Relaxed surfaces of Nb2O5 (Pmmn)

Miller indices refer to the conventional cell with roughly a = 12.8 Å, b = 3.8 Å, c = 4.0 Å. A slab's termination, or an adsorbate's site, needn't be the most stable one. Unless it was free, the lattice is the bulk crystal's, which may come from another functional.

A (001) slab (12 Nb and 30 O atoms), relaxed in r2SCAN+rVV10:
42
Lattice="3.8329 0 0 0 12.9684 0 0 0 26.8382" pbc="T T F"
O 0.958 7.687 7.28
O 0.958 11.766 7.28
Nb 0.958 7.809 8.969
Nb 0.958 11.643 8.969
O 0.958 9.726 9.233
O 0.958 1.007 9.337
O 2.875 3.242 9.291
O 0.958 5.477 9.337
O 2.875 7.172 9.301
O 2.875 12.28 9.301
Nb 2.875 1.365 9.776
Nb 2.875 5.119 9.776
O 0.958 7.679 11.301
O 0.958 11.774 11.301
O 2.875 1.421 11.515
O 2.875 5.063 11.515
Nb 0.958 7.816 13.045
Nb 0.958 11.637 13.045
O 0.958 9.726 13.205
O 2.875 7.326 13.361
O 2.875 12.127 13.361
O 0.958 0.842 13.477
O 0.958 5.643 13.477
O 2.875 3.242 13.634
Nb 2.875 1.332 13.793
Nb 2.875 5.152 13.793
O 0.958 7.905 15.323
O 0.958 11.547 15.323
O 2.875 1.195 15.537
O 2.875 5.29 15.537
Nb 0.958 7.849 17.062
Nb 0.958 11.603 17.062
O 0.958 0.688 17.537
O 0.958 5.796 17.537
O 2.875 7.491 17.501
O 0.958 9.726 17.547
O 2.875 11.961 17.501
O 2.875 3.242 17.605
Nb 2.875 1.325 17.869
Nb 2.875 5.159 17.869
O 2.875 1.203 19.558
O 2.875 5.282 19.558

A (110) slab (12 Nb and 30 O atoms), relaxed in r2SCAN+rVV10:
42
Lattice="3.975 0 0 0 13.5229 0 0 0 24.4492" pbc="T T F"
O 3.951 4.823 7.471
O 0.024 11.584 7.471
O 1.958 0.006 7.771
O 2.017 6.768 7.771
Nb 0.246 6.633 8.146
Nb 3.729 13.394 8.146
O 3.964 1.831 8.39
O 0.011 8.593 8.39
Nb 3.778 3.611 8.943
Nb 0.197 10.372 8.943
O 1.979 3.705 9.102
O 1.996 10.467 9.102
O 0.106 5.902 9.827
O 3.869 12.663 9.827
O 3.966 3.587 11.012
O 0.009 10.349 11.012
Nb 0.307 5.579 11.832
O 2.082 5.558 11.785
O 1.893 12.319 11.785
Nb 3.668 12.34 11.832
O 3.898 0.665 12.225
O 0.078 7.426 12.225
Nb 3.668 2.512 12.618
Nb 0.307 9.274 12.618
O 1.893 2.533 12.664
O 2.082 9.295 12.664
O 0.009 4.504 13.437
O 3.966 11.265 13.437
O 3.869 2.189 14.623
O 0.106 8.95 14.623
O 1.996 4.386 15.347
O 1.979 11.147 15.347
Nb 0.197 4.48 15.506
Nb 3.778 11.242 15.506
O 0.011 6.26 16.06
O 3.964 13.021 16.06
Nb 3.729 1.458 16.303
Nb 0.246 8.22 16.303
O 1.958 1.323 16.678
O 2.017 8.085 16.678
O 0.024 3.268 16.978
O 3.951 10.029 16.978

A (211) slab (20 Nb and 50 O atoms), relaxed in r2SCAN+rVV10:
70
Lattice="5.5219 0 0 -0.2009 14.0936 0 0 0 30.3443" pbc="T T F"
O 2.293 13.948 7.446
Nb 2.104 0.254 9.051
O 2.022 2.147 9.236
O 0.64 4.583 9.165
O 3.345 5.154 9.215
O 0.277 13.479 9.611
Nb 1.962 3.904 9.997
O 3.136 13.498 10.209
Nb 3.709 6.415 10.531
O 4.654 11.034 10.477
O 3.424 8.329 10.565
Nb 4.748 12.93 11.052
O 3.674 3.047 11.328
O 5.192 6.074 11.422
O 2.318 5.633 11.489
O 0.894 3.484 11.74
Nb 3.797 9.87 11.696
O 4.986 0.617 11.98
O 0.712 12.382 12.326
Nb 4.871 2.424 12.476
O 3.486 11.903 12.457
O 5.033 9.277 12.785
O 2.16 9.79 12.85
Nb 0.993 5.238 12.954
O 4.945 4.369 13.646
O 0.838 7.042 13.586
Nb 1.961 11.93 13.601
O 0.876 1.899 13.992
O 3.652 2.306 14.101
O 2.227 4.73 14.115
Nb 1.142 8.771 14.233
O 2.051 13.599 14.439
O 0.752 10.823 14.755
Nb 2.21 1.349 15.022
O 3.414 11.172 15.038
Nb 3.915 4.102 15.323
O 2.51 8.373 15.306
O 5.171 8.721 15.589
O 3.873 5.945 15.905
Nb 4.782 10.773 16.111
O 3.897 0.721 16.229
O 2.473 3.145 16.243
O 5.249 3.552 16.353
O 1.18 1.082 16.698
Nb 3.963 7.615 16.744
O 5.086 12.503 16.758
Nb 5.132 0.213 17.39
O 3.764 9.755 17.494
O 0.891 10.268 17.559
Nb 1.254 3.027 17.869
O 2.438 7.641 17.888
O 5.211 7.163 18.018
O 1.138 4.834 18.364
O 5.231 1.967 18.604
Nb 2.126 9.674 18.648
O 0.731 13.471 18.923
O 3.606 13.911 18.855
O 2.451 2.404 19.016
Nb 1.176 6.615 19.292
O 2.499 11.215 19.779
Nb 2.215 13.13 19.814
O 1.27 8.511 19.867
O 2.788 6.047 20.135
Nb 4.163 1.547 20.347
O 0.124 6.066 20.733
O 2.78 0.297 21.129
O 4.103 3.304 21.109
O 5.485 0.868 21.179
Nb 4.021 5.197 21.293
O 3.631 5.597 22.899

A (100) slab (4 Nb and 10 O atoms), relaxed in r2SCAN+rVV10:
14
Lattice="3.8329 0 0 0 3.975 0 0 0 26.0552" pbc="T T F"
O 2.875 0.113 7.546
O 0.958 2.088 7.614
Nb 0.958 3.868 7.934
O 0.958 3.934 9.815
O 0.958 1.921 11.729
Nb 0.958 3.696 11.7
O 2.875 3.948 12.192
O 0.958 0.027 13.863
O 2.875 2.054 14.326
Nb 2.875 0.279 14.355
O 2.875 0.041 16.241
Nb 2.875 0.107 18.121
O 2.875 1.887 18.441
O 0.958 3.862 18.509

A (001) slab (20 Nb and 50 O atoms), relaxed in r2SCAN+rVV10 with the first 24 atoms held:
70
Lattice="3.8329 0 0 0 12.9684 0 0 0 34.7882" pbc="T T F"
O 2.875 3.242 13.47
Nb 2.875 1.344 13.681
Nb 2.875 5.14 13.681
O 0.958 7.791 15.34
O 0.958 11.662 15.34
O 2.875 1.307 15.473
O 2.875 5.178 15.473
Nb 0.958 7.828 17.132
Nb 0.958 11.624 17.132
O 0.958 9.726 17.344
O 0.958 0.847 17.414
O 2.875 3.242 17.445
O 0.958 5.638 17.414
O 2.875 7.331 17.375
O 2.875 12.122 17.375
Nb 2.875 1.344 17.656
Nb 2.875 5.14 17.656
O 0.958 7.791 19.315
O 0.958 11.662 19.315
O 2.875 1.307 19.448
O 2.875 5.178 19.448
Nb 0.958 7.828 21.107
Nb 0.958 11.624 21.107
O 0.958 9.726 21.319
O 0.958 7.733 7.333
O 0.958 11.72 7.333
Nb 0.958 7.821 9.025
Nb 0.958 11.632 9.025
O 2.875 3.242 9.232
O 0.958 1.012 9.297
O 0.958 5.473 9.297
O 2.875 7.172 9.328
O 0.958 9.726 9.311
O 2.875 12.28 9.328
Nb 2.875 1.365 9.724
Nb 2.875 5.119 9.724
O 0.958 7.692 11.357
O 0.958 11.761 11.357
O 2.875 1.421 11.463
O 2.875 5.063 11.463
Nb 0.958 7.822 13.115
Nb 0.958 11.63 13.115
O 0.958 9.726 13.283
O 0.958 0.878 13.412
O 0.958 5.606 13.412
O 2.875 7.296 13.371
O 2.875 12.156 13.371
O 0.958 0.812 21.417
O 0.958 5.672 21.417
O 2.875 7.363 21.377
O 2.875 12.09 21.377
O 2.875 3.242 21.506
Nb 2.875 1.338 21.673
Nb 2.875 5.146 21.673
O 0.958 7.905 23.325
O 0.958 11.547 23.325
O 2.875 1.207 23.431
O 2.875 5.277 23.431
Nb 0.958 7.85 25.064
Nb 0.958 11.603 25.064
O 0.958 0.688 25.461
O 2.875 3.242 25.477
O 0.958 5.796 25.461
O 2.875 7.496 25.491
O 2.875 11.957 25.491
O 0.958 9.726 25.556
Nb 2.875 1.336 25.763
Nb 2.875 5.148 25.763
O 2.875 1.249 27.455
O 2.875 5.235 27.455
